Relaxed point defects in Nb2MoO8 (P1)

Each is one defect in a periodic cell, named by the atoms that it adds and removes. Nearby atoms may have rearranged, and its site needn't be the most stable one. Unless it was free, the lattice is the bulk crystal's, which may come from another functional.

Zr in place of one Nb atom (Mo8Nb15O64Zr, charge +1), loosely relaxed in r2SCAN:
88
Lattice="-7.735 -7.9595 -0.0008 -5.7825 0.0734 10.0893 -11.5527 3.9882 -0.0012" pbc="T T T"
Nb -11.595 -3.991 0.034
O -11.637 2.177 0.007
O -11.651 -5.784 0.051
O -7.753 -1.806 0.066
O -17.394 -3.791 0.4
O -2.014 0.232 0.407
O -9.653 -3.763 0.497
O -13.511 -3.693 0.472
O -13.542 0.23 0.487
O -9.675 0.274 0.512
O -5.839 0.261 0.477
O -5.827 -3.803 0.571
O -19.402 -3.688 2.027
O -15.434 -3.661 2.066
O -3.911 0.266 2.099
O -7.711 -3.827 2.217
O -11.599 -3.652 2.17
O -11.599 0.248 2.157
O -15.484 0.253 2.186
O -7.755 0.351 2.161
Zr -17.422 -3.839 2.535
Nb -9.719 -7.46 2.603
O -13.532 -5.568 2.604
O -9.756 -5.635 2.625
O -9.622 -1.695 2.571
O -13.555 -1.609 2.627
Nb -5.807 0.6 2.628
O -13.564 2.334 2.578
Nb -9.664 -3.539 2.684
Nb -13.559 -3.411 2.652
Nb -5.83 -3.362 2.688
O -5.884 -1.597 2.651
Nb -9.672 0.342 2.694
Nb -13.53 0.528 2.664
O -9.783 2.208 2.96
O -17.816 -2.251 3.761
O -21.184 -3.699 4.496
O -16.887 -3.168 4.476
O -17.256 0.318 4.548
O -13.444 0.353 4.548
O -5.685 0.373 4.515
O -13.515 -3.635 4.551
O -9.584 -3.608 4.559
O -9.575 0.111 4.577
O -17.172 -5.532 6.132
O -19.025 -3.504 6.163
Mo -13.083 -7.26 6.337
O -9.392 -5.598 6.285
O -11.401 -3.482 6.332
Mo -20.758 -3.306 6.284
O -5.582 -1.567 6.314
O -7.532 0.546 6.321
Mo -9.245 0.724 6.32
O -11.376 -7.517 6.373
O -13.205 -5.554 6.361
O -7.538 -3.562 6.374
Mo -13.118 -3.29 6.36
Mo -9.248 -3.304 6.408
O -13.302 -1.588 6.356
O -11.392 0.428 6.355
O -15.246 0.518 6.38
Mo -16.96 0.722 6.381
Mo -13.097 0.682 6.374
O -13.2 2.391 6.371
O -15.259 -3.595 6.49
Mo -16.955 -3.252 6.479
O -17.066 -1.554 6.545
O -9.351 -1.605 6.48
O -20.994 -3.627 8.118
O -5.751 0.306 8.123
O -9.582 0.445 8.144
O -17.374 -3.733 8.203
O -9.613 -3.736 8.185
O -13.371 -3.633 8.204
O -13.441 0.299 8.184
O -17.288 0.412 8.198
Nb -21.201 -3.894 10.008
O -17.358 -1.723 10.031
O -9.763 -1.743 10.01
Nb -9.707 0.066 10.014
Nb -5.863 0.061 10.005
O -13.546 -5.727 10.052
Nb -13.521 -3.925 10.071
Nb -9.687 -3.925 10.084
O -21.296 -1.737 10.081
Nb -17.383 0.078 10.074
Nb -13.54 0.071 10.068
O -13.509 2.264 10.053

Zr in place of one Nb atom (Mo8Nb15O64Zr, charge +3), loosely relaxed in r2SCAN:
88
Lattice="-7.735 -7.9595 -0.0008 -5.7825 0.0734 10.0893 -11.5527 3.9882 -0.0012" pbc="T T T"
O -11.415 -5.892 0.008
O -3.865 -1.85 0.016
O -7.724 -1.717 0.014
Nb -11.509 -0.178 0.04
O -13.443 -3.857 0.415
O -13.43 0.224 0.43
O -1.905 0.19 0.424
O -5.755 -3.782 0.477
O -17.23 -3.66 0.458
O -9.593 -3.704 0.46
O -9.596 0.275 0.472
O -5.741 0.283 0.533
O -15.364 -3.716 2.078
O -11.52 -3.749 2.106
O -7.663 -3.68 2.125
O -19.226 -3.623 2.059
O -15.375 0.299 2.1
O -11.502 0.254 2.131
O -7.634 0.339 2.142
O -3.783 0.236 2.156
O -13.429 -1.646 2.54
O -9.592 -5.674 2.622
Nb -13.447 -3.45 2.599
Nb -17.286 -3.449 2.64
Nb -9.604 -3.447 2.625
O -17.293 -1.643 2.627
O -9.634 -1.646 2.613
Nb -13.452 0.522 2.601
O -13.354 2.329 2.553
O -9.651 2.339 2.647
Nb -9.589 -7.473 2.679
O -13.444 -5.662 2.706
Nb -5.746 -3.472 2.666
O -5.777 -1.663 2.682
Nb -9.542 0.539 2.659
Nb -5.672 0.507 2.717
O -9.528 -3.665 4.53
O -17.231 -3.624 4.549
O -13.447 -3.605 4.486
O -9.28 0.304 4.546
O -13.506 0.367 4.512
O -21.292 -3.705 4.614
O -17.203 0.303 4.595
O -5.455 0.289 4.67
O -11.394 -3.146 6.247
O -11.459 0.179 6.171
O -17.583 -5.622 6.311
O -9.726 -5.558 6.341
O -13.137 -5.439 6.327
Mo -9.235 -3.323 6.34
Mo -20.768 -3.205 6.337
Mo -13.122 -3.187 6.284
O -19.066 -3.125 6.334
O -9.093 -1.623 6.34
O -13.587 -1.531 6.278
Mo -9.747 0.643 6.32
Mo -13.395 0.71 6.341
O -12.984 2.36 6.335
Mo -13.619 -7.087 6.366
O -15.217 -3.785 6.388
O -7.543 -3.839 6.421
Mo -16.873 -3.31 6.367
O -6.008 -1.657 6.403
O -16.769 -1.606 6.436
Mo -17.128 0.701 6.409
O -15.271 0.842 6.448
O -7.61 0.843 6.564
O -12.852 -7.648 7.898
O -21.297 -3.712 8.028
O -17.294 -3.761 8.149
O -9.672 -3.623 8.144
O -13.306 -3.469 8.145
O -13.236 0.308 8.148
O -9.64 0.254 8.15
O -17.218 0.334 8.252
O -6.841 -1.209 9.414
O -13.636 -5.531 9.802
Zr -13.369 -7.418 9.918
Nb -17.283 -4.016 10.036
Nb -21.154 -3.869 9.988
Nb -13.441 -3.65 10.008
O -21.082 -1.751 9.964
Nb -9.65 0.023 10.044
Nb -21.164 0.063 10.021
O -17.391 2.231 10.023
O -13.512 2.26 9.982
O -17.329 -1.868 10.056
Nb -13.427 0.204 10.074

Zr in place of one Nb atom (Mo8Nb15O64Zr, atomic moments summing to 0.8 μB), loosely relaxed in r2SCAN:
88
Lattice="-7.735 -7.9595 -0.0008 -5.7825 0.0734 10.0893 -11.5527 3.9882 -0.0012" pbc="T T T"
O -11.619 -5.815 0.012
O -11.647 -1.865 0.012
O -15.445 -1.804 0.013
O -7.765 -1.784 0.015
O -3.924 -1.828 0.025
Nb -3.895 -0.023 0.009
O -13.525 -3.77 0.498
O -5.828 -3.753 0.483
O -17.351 -3.749 0.512
O -9.68 -3.726 0.489
O -13.516 0.233 0.492
O -5.825 0.244 0.494
O -2.002 0.197 0.542
O -9.685 0.251 0.482
O -7.755 -3.693 2.146
O -11.597 0.299 2.133
O -19.318 -3.67 2.189
O -15.445 -3.692 2.174
O -11.597 -3.702 2.158
O -15.45 0.293 2.161
O -7.758 0.3 2.159
O -3.906 0.282 2.19
O -9.709 -5.627 2.645
O -5.853 -1.655 2.617
O -17.395 -1.646 2.641
O -13.535 -1.64 2.633
O -9.694 -1.644 2.633
O -9.688 2.337 2.629
Nb -9.701 -7.435 2.68
O -13.558 -5.622 2.669
Nb -17.383 -3.452 2.665
Nb -9.677 -3.452 2.668
Nb -5.826 -3.456 2.655
Nb -13.524 -3.447 2.656
Nb -13.52 0.53 2.666
Nb -9.677 0.533 2.678
Nb -5.825 0.531 2.677
O -13.535 2.336 2.652
O -13.421 -3.64 4.549
O -17.309 0.32 4.547
O -5.758 0.273 4.549
O -21.124 -3.657 4.566
O -17.304 -3.681 4.56
O -9.567 -3.646 4.561
O -13.385 0.33 4.554
O -9.634 0.329 4.565
O -11.396 -7.502 6.323
O -15.232 0.427 6.323
O -7.55 0.48 6.334
Mo -13.112 -7.283 6.359
O -17.157 -5.578 6.394
O -13.265 -5.572 6.365
O -9.408 -5.573 6.379
O -19.11 -3.524 6.399
O -15.252 -3.534 6.357
O -11.391 -3.517 6.382
O -7.533 -3.529 6.401
Mo -20.823 -3.292 6.386
Mo -16.966 -3.318 6.371
Mo -13.105 -3.301 6.363
Mo -9.246 -3.303 6.384
O -17.12 -1.61 6.362
O -13.26 -1.597 6.367
O -9.391 -1.598 6.377
O -5.523 -1.629 6.358
O -11.395 0.437 6.429
Mo -16.944 0.657 6.36
Mo -13.106 0.675 6.387
Mo -9.258 0.676 6.39
O -13.244 2.379 6.391
O -5.709 0.252 8.106
O -21.173 -3.65 8.193
O -17.273 -3.678 8.193
O -9.581 -3.665 8.196
O -13.456 -3.628 8.182
O -17.218 0.286 8.196
O -13.481 0.308 8.191
O -9.538 0.298 8.206
O -13.592 -5.653 10.036
O -17.563 2.173 9.996
Zr -13.559 -7.709 10.079
Nb -21.241 -3.906 10.085
Nb -17.385 -3.938 10.076
Nb -9.679 -3.915 10.082
Nb -13.543 -3.837 10.065
Nb -17.377 0.013 10.078
Nb -13.531 0.098 10.083
O -13.526 2.247 10.085

Zr in place of one Nb atom (Mo8Nb15O64Zr, charge +2, atomic moments summing to 0.8 μB), loosely relaxed in r2SCAN:
88
Lattice="-7.735 -7.9595 -0.0008 -5.7825 0.0734 10.0893 -11.5527 3.9882 -0.0012" pbc="T T T"
O -11.479 -1.914 0.016
O -7.728 -1.751 0.01
O -3.77 -1.834 0.05
Nb -11.472 -0.144 0.023
Nb -3.781 -0.03 0.005
O -13.476 -3.758 0.405
O -13.415 0.189 0.441
O -17.291 -3.768 0.453
O -9.604 -3.791 0.459
O -5.748 -3.719 0.478
O -5.716 0.213 0.549
O -9.572 0.295 0.468
O -1.922 0.347 0.552
O -11.54 -3.754 2.101
O -15.386 -3.687 2.064
O -7.677 -3.666 2.125
O -19.24 -3.648 2.114
O -15.367 0.3 2.117
O -11.492 0.306 2.115
O -7.634 0.307 2.152
O -3.8 0.289 2.191
Nb -5.751 -3.461 2.639
Nb -17.315 -3.445 2.62
Nb -13.47 -3.433 2.584
Nb -9.622 -3.442 2.616
O -17.308 -1.637 2.612
O -13.438 -1.633 2.558
O -9.659 -1.638 2.591
Nb -13.434 0.545 2.605
O -9.606 2.34 2.642
O -13.411 2.35 2.62
Nb -9.59 -7.428 2.677
O -13.5 -5.648 2.709
O -9.581 -5.631 2.743
O -5.776 -1.655 2.715
Nb -9.535 0.543 2.672
Nb -5.684 0.518 2.722
O -17.277 -3.661 4.529
O -13.432 -3.581 4.485
O -9.564 -3.602 4.535
O -13.379 0.339 4.516
O -17.217 0.286 4.572
O -9.314 0.323 4.561
O -21.336 -3.704 4.656
O -5.422 0.297 4.668
O -9.739 -5.524 6.346
O -13.086 -5.408 6.305
O -15.235 -3.836 6.349
Mo -16.885 -3.328 6.333
Mo -9.241 -3.305 6.345
Mo -20.787 -3.18 6.336
Mo -13.137 -3.186 6.289
O -19.081 -3.104 6.333
O -11.408 -3.095 6.287
O -16.738 -1.626 6.347
O -9.061 -1.606 6.346
O -13.643 -1.541 6.298
O -11.43 0.14 6.266
Mo -13.404 0.707 6.347
O -12.947 2.343 6.348
Mo -13.587 -7.054 6.354
O -17.599 -5.624 6.366
O -7.551 -3.845 6.402
O -5.999 -1.677 6.384
Mo -9.737 0.637 6.368
Mo -17.141 0.677 6.38
O -15.256 0.851 6.388
O -7.576 0.885 6.536
O -12.843 -7.611 7.89
O -21.335 -3.713 8.02
O -17.292 -3.684 8.14
O -13.374 -3.51 8.147
O -9.656 -3.591 8.153
O -17.178 0.244 8.195
O -9.519 0.246 8.18
O -13.258 0.302 8.155
O -6.723 -1.382 9.045
Zr -13.484 -7.575 9.917
O -13.478 -5.602 9.872
O -17.382 -5.779 10.032
Nb -17.337 -3.986 10.02
Nb -21.207 -3.889 9.982
Nb -13.462 -3.745 10.01
O -21.157 -1.737 9.962
Nb -21.156 0.075 10.033
O -17.41 2.2 9.965
O -13.427 2.253 9.995
Nb -13.398 0.145 10.083

Zr in place of one Nb atom (Mo16Nb31O128Zr, charge -1), loosely relaxed in r2SCAN:
176
Lattice="-5.8075 -7.8903 10.0893 -5.7576 8.0372 10.0894 -15.4202 0.0085 -0.0016" pbc="T T T"
O -13.455 0.245 0.524
O -9.645 0.249 0.501
O -5.81 0.248 0.493
O -2.002 0.238 0.531
O -15.439 0.308 2.201
O -11.562 0.291 2.176
O -7.731 0.291 2.156
O -3.894 0.284 2.174
O -13.523 -1.638 2.637
O -9.66 -1.636 2.639
O -5.831 -1.639 2.62
O -1.964 -1.646 2.643
Nb -13.509 0.548 2.649
Nb -9.651 0.547 2.665
Nb -5.807 0.542 2.659
Nb -1.952 0.541 2.654
O -5.755 0.303 4.548
O -17.318 0.322 4.556
O -13.434 0.322 4.553
O -9.592 0.324 4.559
O -5.56 2.359 6.33
O -15.274 -3.54 6.369
O -11.422 -3.541 6.372
O -7.569 -3.544 6.369
O -3.707 -3.536 6.369
Mo -16.988 -3.308 6.369
Mo -13.136 -3.31 6.37
Mo -9.282 -3.312 6.373
Mo -5.422 -3.316 6.369
O -17.133 -1.602 6.371
O -13.283 -1.603 6.374
O -9.431 -1.605 6.374
O -5.579 -1.608 6.367
O -15.263 0.437 6.365
O -11.409 0.439 6.376
O -7.559 0.435 6.376
O -3.698 0.426 6.371
Mo -16.978 0.671 6.366
Mo -13.124 0.671 6.368
Mo -9.271 0.672 6.379
Mo -5.413 0.656 6.365
O -17.122 2.378 6.368
O -13.271 2.379 6.37
O -9.416 2.379 6.375
O -15.249 4.417 6.373
O -11.398 4.421 6.372
O -7.543 4.426 6.357
O -3.668 4.397 6.351
Mo -5.386 4.635 6.363
Mo -16.965 4.654 6.374
Mo -13.112 4.652 6.374
Mo -9.254 4.656 6.373
O -5.719 4.219 8.142
O -17.316 -3.662 8.187
O -13.464 -3.668 8.186
O -9.606 -3.666 8.188
O -5.751 -3.647 8.184
O -17.304 0.315 8.185
O -13.452 0.314 8.187
O -9.596 0.312 8.192
O -5.741 0.323 8.181
O -17.291 4.295 8.188
O -13.437 4.294 8.189
O -9.573 4.296 8.186
O -5.803 6.107 10.042
O -17.374 -5.713 10.091
O -13.54 -5.718 10.092
O -9.703 -5.717 10.093
O -5.827 -5.692 10.069
Nb -17.376 -3.914 10.077
Nb -13.525 -3.918 10.077
Nb -9.67 -3.918 10.079
Nb -5.813 -3.898 10.075
O -17.374 -1.734 10.093
O -13.526 -1.739 10.089
O -9.674 -1.738 10.093
O -5.814 -1.707 10.096
Nb -17.365 0.068 10.076
Nb -13.511 0.063 10.077
Nb -9.658 0.064 10.086
Nb -5.801 0.104 10.077
O -17.342 2.242 10.092
O -13.515 2.242 10.091
O -9.681 2.239 10.087
O -5.806 2.249 10.104
Nb -17.352 4.044 10.082
Nb -13.499 4.043 10.081
Nb -9.644 4.041 10.08
Nb -5.787 4.093 10.059
O -17.331 6.219 10.094
O -13.502 6.224 10.093
O -9.673 6.217 10.088
Nb -17.335 8.023 10.089
Nb -13.487 8.026 10.083
Nb -9.635 8.021 10.084
Zr -5.78 8.014 10.082
O -19.3 -3.656 10.577
O -15.448 -3.664 10.576
O -11.597 -3.666 10.571
O -7.742 -3.664 10.576
O -19.284 0.326 10.58
O -15.435 0.312 10.575
O -11.585 0.309 10.573
O -7.733 0.319 10.582
O -19.263 4.27 10.593
O -15.42 4.294 10.581
O -11.575 4.29 10.576
O -7.732 4.26 10.596
O -21.229 -3.61 12.241
O -17.375 -3.611 12.242
O -13.525 -3.612 12.238
O -9.667 -3.614 12.24
O -21.215 0.378 12.248
O -17.362 0.367 12.24
O -13.514 0.367 12.24
O -9.655 0.365 12.246
O -13.5 4.346 12.242
O -9.647 4.349 12.246
O -17.346 4.353 12.247
O -21.206 4.338 12.262
O -19.306 -5.537 12.729
O -15.458 -5.539 12.73
O -11.622 -5.545 12.72
O -7.772 -5.545 12.732
Nb -19.303 -3.365 12.745
Nb -15.449 -3.365 12.746
Nb -11.596 -3.367 12.741
Nb -7.738 -3.371 12.745
O -19.303 -1.562 12.725
O -15.452 -1.562 12.721
O -11.604 -1.566 12.706
O -7.745 -1.569 12.722
Nb -19.289 0.617 12.747
Nb -15.437 0.618 12.747
O -19.278 2.418 12.74
O -15.437 2.421 12.723
O -11.592 2.421 12.718
O -7.746 2.412 12.741
Nb -19.283 4.597 12.743
Nb -15.424 4.599 12.746
Nb -11.571 4.596 12.741
Nb -7.712 4.59 12.744
Nb -11.585 0.615 12.752
Nb -7.725 0.61 12.751
O -23.081 -3.575 14.635
O -19.243 -3.579 14.64
O -15.395 -3.58 14.639
O -11.54 -3.593 14.624
O -23.053 0.395 14.636
O -19.229 0.394 14.642
O -15.406 0.399 14.635
O -11.532 0.377 14.62
O -23.076 4.381 14.642
O -19.216 4.382 14.642
O -15.366 4.382 14.64
O -11.515 4.394 14.634
O -11.332 -1.552 16.447
O -13.348 0.536 16.405
O -9.454 0.521 16.426
O -11.324 2.477 16.429
O -22.917 -1.531 16.467
O -19.068 -1.533 16.466
O -15.21 -1.528 16.462
O -21.045 0.509 16.464
O -17.199 0.507 16.471
Mo -18.912 0.744 16.465
Mo -22.762 0.75 16.468
Mo -15.055 0.752 16.46
Mo -11.175 0.763 16.457
O -22.896 2.458 16.464
O -19.055 2.452 16.462
O -15.217 2.46 16.459
O -11.541 0.396 18.182
O -23.08 0.392 18.282
O -19.236 0.387 18.281
O -15.35 0.393 18.277

Sb in place of one Mo atom (Mo7Nb16O64Sb, charge -1), loosely relaxed in r2SCAN:
88
Lattice="-7.735 -7.9595 -0.0008 -5.7825 0.0734 10.0893 -11.5527 3.9882 -0.0012" pbc="T T T"
O -11.576 -5.797 0.033
O -7.748 -5.821 0.008
O -7.726 -1.815 0.028
Nb -11.589 -0.015 0.009
Nb -7.724 -0.019 0.001
O -11.597 -1.815 0.08
O -11.561 2.165 0.083
O -13.502 -3.755 0.469
O -17.358 -3.725 0.461
O -9.638 -3.733 0.501
O -5.794 -3.746 0.481
O -9.646 0.234 0.498
O -1.933 0.231 0.494
O -13.509 0.265 0.497
O -5.79 0.261 0.482
O -15.425 -3.682 2.128
O -11.568 -3.685 2.15
O -19.289 -3.668 2.157
O -7.727 -3.687 2.172
O -15.425 0.315 2.15
O -11.577 0.298 2.192
O -7.716 0.308 2.158
O -3.856 0.296 2.158
Nb -9.659 -7.414 2.648
O -13.526 -5.62 2.638
O -9.666 -5.613 2.646
Nb -17.347 -3.403 2.628
Nb -13.491 -3.428 2.649
O -17.354 -1.603 2.587
O -13.521 -1.62 2.618
O -5.803 -1.61 2.562
Nb -9.65 0.565 2.645
O -13.499 2.357 2.649
O -9.649 2.359 2.577
Nb -9.648 -3.42 2.66
Nb -5.803 -3.417 2.654
O -9.644 -1.616 2.656
Nb -5.788 0.536 2.66
Nb -13.508 0.55 2.665
O -17.257 -3.678 4.477
O -13.38 -3.663 4.5
O -9.667 -3.645 4.548
O -5.745 0.252 4.549
O -17.326 0.382 4.506
O -21.164 -3.649 4.552
O -13.468 0.331 4.558
O -9.598 0.395 4.557
O -17.195 -1.484 6.335
O -11.405 -7.623 6.375
O -13.262 -5.705 6.381
O -9.47 -5.601 6.372
O -17.174 -5.516 6.391
O -15.175 -3.585 6.361
O -11.505 -3.552 6.372
O -19.105 -3.536 6.359
O -7.682 -3.513 6.373
Sb -17.065 -3.371 6.358
Mo -20.86 -3.308 6.37
Mo -13.269 -3.297 6.372
Mo -9.389 -3.264 6.372
O -5.629 -1.741 6.385
O -13.301 -1.584 6.374
O -9.502 -1.543 6.363
O -15.26 0.439 6.394
Mo -16.994 0.498 6.384
O -11.42 0.464 6.374
O -7.584 0.464 6.371
Mo -5.398 0.553 6.373
Mo -13.143 0.668 6.382
Mo -9.288 0.699 6.376
O -13.264 2.377 6.38
O -21.145 -3.655 8.179
O -13.388 -3.683 8.235
O -17.252 -3.63 8.242
O -9.664 -3.644 8.195
O -5.755 0.215 8.188
O -17.348 0.317 8.247
O -13.447 0.306 8.201
O -9.599 0.35 8.187
Nb -21.204 -3.917 10.082
Nb -17.342 -3.914 10.086
Nb -13.499 -3.941 10.082
Nb -9.664 -3.916 10.076
O -21.204 -1.731 10.077
O -9.658 -1.723 10.084
Nb -9.651 0.079 10.086
O -13.506 2.243 10.081
Nb -17.339 4.034 10.086

Sb in place of one Mo atom (Mo7Nb16O64Sb, charge +1), loosely relaxed in r2SCAN:
88
Lattice="-7.735 -7.9595 -0.0008 -5.7825 0.0734 10.0893 -11.5527 3.9882 -0.0012" pbc="T T T"
O -7.753 -5.796 0.036
Nb -15.443 -3.992 0.006
Nb -11.589 -4.016 0.018
Nb -7.728 -3.996 0.007
Nb -3.894 -3.993 0.002
O -3.907 -1.824 0.047
Nb -3.886 -0.028 0.011
O -11.617 -1.816 0.071
O -13.523 -3.756 0.491
O -17.383 -3.739 0.48
O -9.655 -3.735 0.507
O -9.663 0.215 0.455
O -5.804 0.231 0.501
O -1.95 0.21 0.498
O -13.514 0.259 0.468
O -5.807 -3.751 0.554
O -19.317 -3.711 2.136
O -15.45 -3.667 2.142
O -11.588 0.313 2.109
O -7.73 0.258 2.139
O -11.592 -3.716 2.168
O -7.727 -3.67 2.188
O -15.434 0.28 2.172
O -3.88 0.295 2.165
O -9.644 2.318 2.53
O -13.567 -5.621 2.636
O -9.665 -5.625 2.629
Nb -17.384 -3.448 2.635
O -13.506 -1.623 2.615
Nb -9.661 0.53 2.609
Nb -9.685 -7.424 2.651
Nb -5.802 -3.469 2.712
Nb -13.517 -3.424 2.668
Nb -9.662 -3.441 2.664
O -17.403 -1.647 2.703
O -9.697 -1.638 2.674
Nb -13.503 0.547 2.656
Nb -5.815 0.542 2.66
O -13.516 2.352 2.659
O -5.795 -1.669 2.754
O -17.374 -3.871 4.475
O -9.593 0.385 4.544
O -9.602 -3.677 4.565
O -21.234 -3.602 4.578
O -13.431 -3.619 4.55
O -13.444 0.338 4.555
O -5.76 0.364 4.571
O -17.294 0.217 4.652
O -16.18 -2.07 6.228
O -9.446 -1.572 6.318
O -11.471 -7.395 6.388
Mo -13.204 -7.211 6.378
O -13.448 -5.514 6.355
O -9.503 -5.525 6.406
Sb -17.252 -3.715 6.361
O -11.43 -3.512 6.37
O -7.588 -3.52 6.386
O -19.171 -3.396 6.355
O -15.301 -3.359 6.39
Mo -13.142 -3.26 6.389
Mo -9.297 -3.307 6.377
Mo -20.957 -3.241 6.383
O -13.289 -1.56 6.392
O -5.642 -1.515 6.42
O -11.404 0.436 6.365
O -7.578 0.411 6.364
Mo -9.289 0.517 6.371
O -15.246 0.645 6.382
Mo -13.111 0.718 6.365
Mo -16.961 0.782 6.387
O -13.186 2.432 6.355
O -17.189 -5.648 6.484
O -17.3 0.118 8.091
O -13.408 -3.673 8.207
O -21.209 -3.647 8.169
O -9.623 -3.611 8.193
O -9.594 0.225 8.185
O -13.436 0.351 8.176
O -5.78 0.406 8.187
O -17.364 -3.616 8.251
Nb -17.38 0.04 10.04
O -17.357 2.233 9.957
O -17.375 -5.747 10.078
O -21.235 -1.731 10.059
O -13.506 -1.742 10.078
Nb -5.811 0.048 10.072
Nb -13.513 0.054 10.06
O -13.511 2.246 10.086

Sb in place of one Mo atom (Mo7Nb16O64Sb, charge +3), loosely relaxed in r2SCAN:
88
Lattice="-7.735 -7.9595 -0.0008 -5.7825 0.0734 10.0893 -11.5527 3.9882 -0.0012" pbc="T T T"
O -11.63 -5.825 0.02
Nb -15.452 -3.994 0.002
Nb -3.893 -4.005 0
O -15.471 -1.82 0.008
O -3.899 -1.836 0.015
Nb -3.885 -0.034 0.001
O -7.721 2.165 0.001
Nb -11.605 -4.019 0.054
O -11.615 -1.833 0.064
O -17.388 -3.769 0.493
O -9.668 -3.758 0.52
O -13.533 -3.749 0.526
O -5.823 -3.741 0.505
O -13.51 0.226 0.469
O -9.661 0.229 0.463
O -5.805 0.21 0.501
O -1.952 0.222 0.488
O -19.322 -3.695 2.131
O -11.584 0.303 2.108
O -7.731 0.281 2.129
O -15.458 -3.681 2.156
O -11.609 -3.7 2.205
O -7.733 -3.68 2.154
O -15.436 0.293 2.156
O -3.882 0.287 2.155
O -9.682 -5.617 2.625
Nb -17.394 -3.44 2.629
O -17.402 -1.634 2.622
O -9.685 -1.639 2.645
Nb -9.657 0.528 2.619
O -9.663 2.329 2.617
O -13.511 2.356 2.621
Nb -9.691 -7.422 2.652
O -13.548 -5.616 2.663
Nb -5.804 -3.467 2.691
Nb -13.545 -3.436 2.703
Nb -9.659 -3.444 2.675
O -5.812 -1.662 2.719
O -13.521 -1.633 2.659
Nb -13.496 0.549 2.653
Nb -5.813 0.536 2.662
O -17.346 -3.71 4.503
O -9.567 0.311 4.542
O -13.4 0.372 4.548
O -9.58 -3.661 4.57
O -21.216 -3.61 4.565
O -13.598 -3.622 4.624
O -17.273 0.215 4.613
O -5.754 0.34 4.563
O -11.452 -7.452 6.375
Mo -13.188 -7.242 6.371
O -17.06 -5.665 6.4
O -13.403 -5.549 6.362
O -9.509 -5.535 6.383
Sb -17.312 -3.775 6.386
O -7.554 -3.555 6.387
O -11.424 -3.543 6.371
O -19.196 -3.441 6.391
Mo -20.988 -3.253 6.382
Mo -9.255 -3.338 6.386
Mo -13.108 -3.223 6.39
O -15.444 -3.014 6.381
O -16.437 -1.929 6.362
O -9.429 -1.595 6.365
O -5.604 -1.564 6.403
O -13.165 -1.516 6.384
O -7.537 0.349 6.367
O -11.356 0.527 6.364
Mo -9.244 0.464 6.361
O -15.202 0.611 6.359
Mo -16.913 0.74 6.366
Mo -13.07 0.745 6.362
O -13.206 2.455 6.367
O -13.564 -3.661 8.144
O -17.25 0.119 8.1
O -9.6 -3.666 8.19
O -21.216 -3.632 8.186
O -9.569 0.259 8.182
O -13.402 0.359 8.172
O -5.749 0.362 8.185
O -17.313 -3.668 8.267
Nb -17.372 0.034 10.034
Nb -13.512 0.061 10.047
O -17.386 2.219 9.983
O -13.531 -5.718 10.074
Nb -13.533 -3.913 10.073
O -13.534 -1.746 10.054
Nb -5.818 0.039 10.064

Sb in place of one Mo atom (Mo7Nb16O64Sb, atomic moments summing to 0.8 μB), loosely relaxed in r2SCAN:
88
Lattice="-7.735 -7.9595 -0.0008 -5.7825 0.0734 10.0893 -11.5527 3.9882 -0.0012" pbc="T T T"
O -7.742 -5.813 0.007
Nb -11.562 -3.984 0.01
O -7.726 -1.81 0.036
Nb -11.589 -0.012 0.006
Nb -3.865 -0.002 0.005
O -11.599 -1.803 0.112
O -13.501 -3.755 0.47
O -17.359 -3.74 0.456
O -9.639 -3.733 0.51
O -5.796 -3.73 0.512
O -9.649 0.239 0.495
O -5.789 0.243 0.497
O -1.929 0.225 0.482
O -13.508 0.27 0.482
O -19.287 -3.688 2.135
O -15.428 -3.68 2.126
O -11.571 -3.695 2.147
O -7.728 -3.676 2.184
O -15.427 0.312 2.154
O -11.577 0.32 2.162
O -7.717 0.301 2.161
O -3.853 0.308 2.15
Nb -9.65 -7.417 2.645
O -13.529 -5.616 2.639
O -9.657 -5.617 2.636
Nb -17.35 -3.41 2.61
O -17.363 -1.61 2.566
O -13.514 -1.613 2.604
Nb -9.647 0.558 2.646
O -13.507 2.357 2.642
O -9.644 2.358 2.607
Nb -13.497 -3.419 2.65
Nb -9.653 -3.424 2.669
Nb -5.805 -3.441 2.656
O -9.66 -1.618 2.672
O -5.795 -1.636 2.667
Nb -5.788 0.546 2.657
Nb -13.51 0.551 2.665
O -21.128 -3.641 4.55
O -17.261 -3.601 4.48
O -13.378 -3.636 4.502
O -9.679 -3.664 4.557
O -17.325 0.259 4.557
O -13.471 0.334 4.557
O -5.731 0.298 4.555
O -9.594 0.392 4.562
O -11.391 -7.56 6.362
O -13.257 -5.63 6.369
O -9.421 -5.603 6.378
O -17.175 -5.547 6.416
O -19.086 -3.581 6.373
O -15.181 -3.565 6.354
Sb -17.066 -3.528 6.369
O -11.507 -3.524 6.381
O -7.675 -3.48 6.371
Mo -20.837 -3.311 6.369
Mo -13.263 -3.272 6.373
Mo -9.388 -3.266 6.372
O -5.644 -1.651 6.386
O -13.312 -1.56 6.376
O -17.278 -1.541 6.354
O -9.507 -1.546 6.35
O -15.293 0.478 6.382
O -11.418 0.475 6.373
O -7.571 0.47 6.37
Mo -17.009 0.625 6.372
Mo -9.275 0.647 6.382
Mo -5.376 0.637 6.363
Mo -13.135 0.672 6.38
O -13.282 2.379 6.375
O -21.136 -3.66 8.173
O -13.399 -3.663 8.238
O -9.67 -3.646 8.191
O -17.341 0.189 8.177
O -13.458 0.312 8.194
O -9.593 0.315 8.179
O -5.736 0.282 8.171
O -17.238 -3.52 8.258
O -17.36 -5.717 10.052
Nb -21.203 -3.919 10.075
Nb -13.505 -3.932 10.082
Nb -9.666 -3.918 10.076
O -21.213 -1.73 10.074
O -9.661 -1.726 10.086
Nb -13.507 0.058 10.086
Nb -5.786 0.054 10.061
O -17.341 2.233 10.055
O -13.498 2.242 10.083
